Relaxed point defects in Sr2Ag6In (Cmcm)

Each is one defect in a periodic cell, named by the atoms that it adds and removes. Nearby atoms may have rearranged, and its site needn't be the most stable one. Unless it was free, the lattice is the bulk crystal's, which may come from another functional.

One Sr vacancy (Ag36In6Sr11), relaxed in r2SCAN:
53
Lattice="9.8024 0 0 -4.9012 8.7062 0 0 0 14.2925" pbc="T T T"
Ag 2.696 0.829 1.079
Ag 7.107 0.829 1.079
Ag -1.6 3.7 1.106
Ag 1.6 3.7 1.106
Ag -3.16 6.677 1.133
Ag 3.16 6.677 1.133
Sr 4.901 3.849 1.587
Sr 0 6.9 1.574
Ag 2.471 2.36 3.546
Ag 7.332 2.36 3.546
In 0 3.832 3.51
In 4.901 6.756 3.499
In 4.901 0.961 3.587
Ag -2.435 5.252 3.571
Ag 2.435 5.252 3.571
Ag -2.441 8.155 3.582
Ag 2.441 8.155 3.582
Sr 0 0.984 5.43
Sr 4.901 3.907 5.545
Sr 0 6.808 5.554
Ag -1.679 3.787 6.025
Ag 1.679 3.787 6.025
Ag -3.233 6.742 6.037
Ag 3.233 6.742 6.037
Ag 3.21 0.921 6.054
Ag 6.592 0.921 6.054
Ag 1.671 1.973 8.225
Ag 8.132 1.973 8.225
Ag 3.203 4.914 8.231
Ag 6.599 4.914 8.231
Ag -1.697 7.8 8.242
Ag 1.697 7.8 8.242
Sr 4.901 1.929 8.749
Sr 0 4.806 8.716
Sr 4.901 7.715 8.769
Ag 2.439 0.539 10.745
Ag 7.364 0.539 10.745
In 0 1.965 10.694
Ag 2.477 3.454 10.688
Ag 7.325 3.454 10.688
Ag -2.462 6.35 10.733
Ag 2.462 6.35 10.733
In 0 7.763 10.695
In 4.901 4.891 10.815
Sr 0 4.856 12.695
Sr 4.901 1.827 12.801
Sr 4.901 7.924 13.029
Ag 1.697 2.111 13.116
Ag 8.105 2.111 13.116
Ag 3.208 4.888 13.235
Ag 6.594 4.888 13.235
Ag -1.68 7.74 13.183
Ag 1.68 7.74 13.183

One Ag vacancy (Ag35In6Sr12), relaxed in r2SCAN:
53
Lattice="9.8024 0 0 -4.9012 8.7062 0 0 0 14.2925" pbc="T T T"
Ag 6.847 0.889 1.11
Ag -1.683 3.772 1.094
Ag 1.644 3.968 1.09
Ag -3.259 6.619 1.076
Ag 3.197 6.729 1.095
Sr 0.333 1.006 1.544
Sr 4.866 3.868 1.618
Sr -0.084 6.957 1.574
In 0.024 3.89 3.542
In 4.921 0.995 3.6
Ag 2.497 2.417 3.643
Ag 7.387 2.381 3.566
Ag -2.425 5.29 3.565
Ag 2.451 5.319 3.578
In 4.933 6.781 3.561
Ag -2.423 8.201 3.642
Ag 2.497 8.207 3.58
Sr 0 1.023 5.548
Sr 4.906 3.92 5.565
Sr 0.016 6.829 5.56
Ag -1.684 3.835 6.035
Ag 3.229 6.739 6.048
Ag 3.228 0.927 6.091
Ag 6.59 0.931 6.055
Ag 1.675 3.853 6.065
Ag -3.202 6.706 6.074
Ag 1.678 1.985 8.243
Ag 8.1 1.99 8.23
Ag 3.21 4.899 8.241
Ag 6.583 4.858 8.247
Ag 1.693 7.786 8.245
Ag -1.688 7.788 8.26
Sr -0.013 4.8 8.739
Sr 4.901 7.698 8.737
Sr 4.894 1.884 8.753
Ag 2.425 0.522 10.747
Ag 7.343 0.508 10.725
In -0.024 1.936 10.688
Ag 2.446 3.424 10.69
Ag 7.321 3.403 10.728
In 4.888 4.824 10.728
Ag -2.464 6.307 10.705
Ag 2.426 6.311 10.724
In -0.019 7.736 10.731
Sr -0.036 4.825 12.716
Sr 4.841 7.688 12.696
Sr 4.892 1.827 12.784
Ag 8.168 1.985 13.175
Ag 1.694 2.082 13.153
Ag 3.218 4.819 13.199
Ag 6.533 4.815 13.193
Ag 1.651 7.748 13.2
Ag -1.821 7.794 13.195

One In vacancy (Ag36In5Sr12), relaxed in r2SCAN:
53
Lattice="9.8024 0 0 -4.9012 8.7062 0 0 0 14.2925" pbc="T T T"
Ag 3.202 0.883 1.108
Ag 6.6 0.883 1.108
Ag -1.75 3.843 1.115
Ag 1.75 3.843 1.115
Ag -3.198 6.726 1.121
Ag 3.198 6.726 1.121
Sr 0 1.162 1.644
Sr 4.901 3.914 1.598
Sr 0 6.705 1.626
In 4.901 0.915 3.573
Ag 2.485 2.431 3.573
Ag 7.318 2.431 3.573
Ag -2.419 5.22 3.573
Ag 2.419 5.22 3.573
In 4.901 6.813 3.573
Ag -2.46 8.179 3.573
Ag 2.46 8.179 3.573
Sr 0 1.162 5.502
Sr 4.901 3.914 5.548
Sr 0 6.705 5.521
Ag 3.202 0.883 6.038
Ag 6.6 0.883 6.038
Ag -1.75 3.843 6.031
Ag 1.75 3.843 6.031
Ag -3.198 6.726 6.025
Ag 3.198 6.726 6.025
Ag 1.698 1.982 8.226
Ag 8.104 1.982 8.226
Ag 3.233 4.917 8.248
Ag 6.57 4.917 8.248
Ag -1.665 7.757 8.23
Ag 1.665 7.757 8.23
Sr 4.901 1.883 8.729
Sr 0 4.781 8.724
Sr 4.901 7.728 8.701
Ag 2.442 0.512 10.719
Ag 7.361 0.512 10.719
In 0 1.937 10.719
Ag 2.463 3.417 10.719
Ag 7.34 3.417 10.719
In 4.901 4.839 10.719
Ag -2.446 6.322 10.719
Ag 2.446 6.322 10.719
In 0 7.729 10.719
Sr 4.901 1.883 12.71
Sr 0 4.781 12.715
Sr 4.901 7.728 12.737
Ag 1.698 1.982 13.213
Ag 8.104 1.982 13.213
Ag 3.233 4.917 13.191
Ag 6.57 4.917 13.191
Ag -1.665 7.757 13.209
Ag 1.665 7.757 13.209
